Relaxed structures from a DFT study of the aqueous cleavage of the Si-N bond of Si(SiH3)(NH2)2-NHSiH3 (a cluster model of silicon-rich nitride) by water; 3 further explicit waters

They can include metastable forms and fragments. Learned potentials proposed many of the starting structures.

The reactants' complex (19 H, 3 N, 4 O and 3 Si atoms, singlet), relaxed in B3LYP-D4 in a continuum of water:
29
pbc="F F F"
N 1.18 0.621 -0.482
Si 0.322 0.768 1.023
N -1.321 0.365 0.62
Si 0.291 2.924 1.96
N 1.16 -0.292 2.1
Si 2.132 -1.692 1.789
O -1.406 -2.709 -0.102
O -1.329 -0.529 -3.61
O -1.964 1.485 -1.87
O 0.458 -1.768 -1.881
H 0.821 1.187 -1.252
H 2.194 0.733 -0.447
H -1.49 -0.625 0.407
H -2.034 0.677 1.282
H -0.341 2.939 3.31
H 1.683 3.432 2.108
H -0.456 3.884 1.101
H 0.954 -0.143 3.09
H 3.186 -1.393 0.789
H 1.35 -2.847 1.271
H 2.765 -2.098 3.068
H -0.907 -3.076 0.644
H -0.709 -2.421 -0.745
H -1.584 0.232 -3.027
H -0.927 -0.124 -4.393
H -1.773 1.118 -0.96
H -2.907 1.708 -1.861
H -0.136 -1.372 -2.562
H 0.786 -0.983 -1.374

The products' complex (19 H, 3 N, 4 O and 3 Si atoms, singlet), relaxed in B3LYP-D4 in a continuum of water:
29
pbc="F F F"
N -0.83 -2.546 -1.468
Si -0.324 -0.591 -0.844
N 1.023 -0.735 -1.951
Si -2.441 0.16 -1.565
N -1.302 2.111 1.83
Si -0.271 2.125 3.233
O -0.242 -1.369 0.657
O 0.2 0.973 -0.297
O 3.212 -1.638 -0.421
O 2.733 0.896 0.822
H -0.061 -3.201 -1.293
H -1.065 -2.62 -2.462
H 0.955 -1.361 -2.751
H 1.429 0.15 -2.253
H -2.288 1.186 -2.639
H -3.18 0.826 -0.454
H -3.35 -0.892 -2.11
H 1.83 0.978 0.43
H 0.874 3.019 2.939
H -0.925 2.595 4.485
H 0.201 0.736 3.449
H -0.348 1.381 0.42
H 0.061 -0.788 1.37
H -1.636 -2.901 -0.947
H -2.115 1.492 1.873
H -1.617 3.022 1.489
H 2.449 -1.382 -1.009
H 3.045 0.034 0.475
H 3.983 -1.663 -1.007

An intermediate (19 H, 3 N, 4 O and 3 Si atoms, singlet), relaxed in B3LYP-D4 in a continuum of water:
29
pbc="F F F"
N -1.305 1.297 0.312
Si -0.187 -0.252 -0.502
N 0.883 -1.784 -1.365
Si -0.916 0.365 -2.664
N -1.147 -1.429 0.352
Si -2.361 -1.331 1.576
O 1.149 0.388 0.13
O 3.569 -0.639 0.152
O 1.647 2.94 -0.356
O 1.102 0.826 2.763
H -1.193 1.378 1.328
H -2.31 1.315 0.11
H 0.339 -2.463 -1.907
H 1.386 -2.314 -0.645
H -1.869 1.511 -2.671
H 0.232 0.743 -3.537
H -1.6 -0.779 -3.336
H 1.462 1.973 -0.16
H -3.586 -0.624 1.113
H -2.725 -2.714 1.968
H -1.882 -0.595 2.779
H 2.64 -0.251 0.147
H 0.297 0.394 3.086
H -0.922 2.169 -0.065
H 3.955 -0.343 0.989
H -0.931 -2.398 0.118
H 1.565 3.384 0.5
H 1.104 0.646 1.778
H 1.604 -1.413 -1.992

An intermediate (19 H, 3 N, 4 O and 3 Si atoms, singlet), relaxed in B3LYP-D4 in a continuum of water:
29
pbc="F F F"
N -2.547 1.247 -0.119
Si -0.443 0.947 -0.303
N -0.874 -0.298 -1.454
Si -0.246 3.2 -0.976
N -0.458 0.61 1.408
Si 0.863 0.046 2.365
O 1.276 0.59 -0.501
O 1.291 -3.71 0.296
O -1.353 -2.745 -0.043
O 2.385 -1.739 -1.246
H -2.781 1.964 0.574
H -2.984 1.543 -0.998
H -1.756 -0.237 -1.958
H -0.139 -0.576 -2.103
H -0.088 3.313 -2.457
H 0.969 3.83 -0.38
H -1.402 4.07 -0.609
H -1.33 0.714 1.924
H 2.038 0.956 2.326
H 1.35 -1.308 1.996
H 0.382 -0.018 3.772
H 1.903 1.234 -0.145
H 1.524 -3.501 1.213
H 1.735 -3.002 -0.238
H -0.457 -3.121 0.102
H -1.181 -1.888 -0.508
H -3.03 0.39 0.17
H 2.007 -0.865 -0.956
H 3.344 -1.647 -1.153

An intermediate (19 H, 3 N, 4 O and 3 Si atoms, singlet), relaxed in B3LYP-D4 in a continuum of water:
29
pbc="F F F"
N -0.741 -2.43 1.758
Si -0.195 -0.973 0.448
N -0.897 -1.909 -0.814
Si 2.052 -1.276 1.125
N 0.318 0.426 -0.913
Si 1.314 -0.071 -2.315
O -2.143 1.925 -1.546
O -1.057 0.079 1.376
O -1.331 2.566 0.826
O 1.249 2.724 0.683
H -0.356 -3.358 1.554
H -0.466 -2.195 2.717
H -1.357 -2.801 -0.656
H -1.133 -1.538 -1.729
H 2.975 -0.228 0.608
H 2.136 -1.24 2.614
H 2.598 -2.598 0.702
H 0.788 1.195 -0.395
H 2.2 -1.178 -1.899
H 2.12 1.086 -2.764
H 0.39 -0.512 -3.38
H -1.939 2.241 -0.601
H -2.914 1.346 -1.461
H -1.762 -2.532 1.773
H -1.164 1.08 1.158
H -0.563 0.865 -1.255
H -1.86 3.046 1.477
H 1.497 3.475 0.124
H 0.239 2.786 0.788

An intermediate (19 H, 3 N, 4 O and 3 Si atoms, singlet), relaxed in B3LYP-D4 in a continuum of water:
29
pbc="F F F"
N 0.452 1.579 -1.82
Si 0.428 -0.007 -0.552
N -0.169 -1.01 -1.855
Si 2.772 0.148 -0.283
N 0.359 -1.714 0.681
Si 0.483 -1.242 2.404
O -3.033 -1.218 -1.488
O -0.542 0.749 0.477
O 0.028 3.189 1.225
O -2.993 0.092 0.984
H 1.061 1.497 -2.641
H -0.495 1.756 -2.172
H 0.032 -2.009 -1.823
H -0.046 -0.686 -2.813
H 3.353 -0.993 0.481
H 3.448 0.168 -1.614
H 3.18 1.399 0.417
H 1.052 -2.424 0.419
H 1.027 -2.402 3.153
H -0.861 -0.913 2.912
H 1.428 -0.114 2.528
H -3.132 -0.801 -0.603
H -2.063 -1.143 -1.662
H 0.728 2.431 -1.321
H -2.02 0.333 0.82
H -0.555 -2.149 0.506
H -0.21 2.252 0.931
H -2.981 -0.5 1.75
H -0.73 3.732 0.962

A reactant or product on its own (8 H, 2 N, 1 O and 2 Si atoms, singlet), relaxed in B3LYP-D4 in a continuum of water:
13
pbc="F F F"
N -1.642 0.787 -0.145
Si -0.365 -0.34 -0.015
N -0.348 -1.242 -1.473
O -0.518 -1.555 1.125
Si 1.575 0.889 0.503
H -2.568 0.503 -0.463
H -1.692 1.606 0.458
H -0.348 -0.747 -2.363
H 0.211 -2.091 -1.534
H -0.399 -1.311 2.055
H 1.916 1.846 -0.586
H 2.74 -0.024 0.678
H 1.438 1.678 1.761
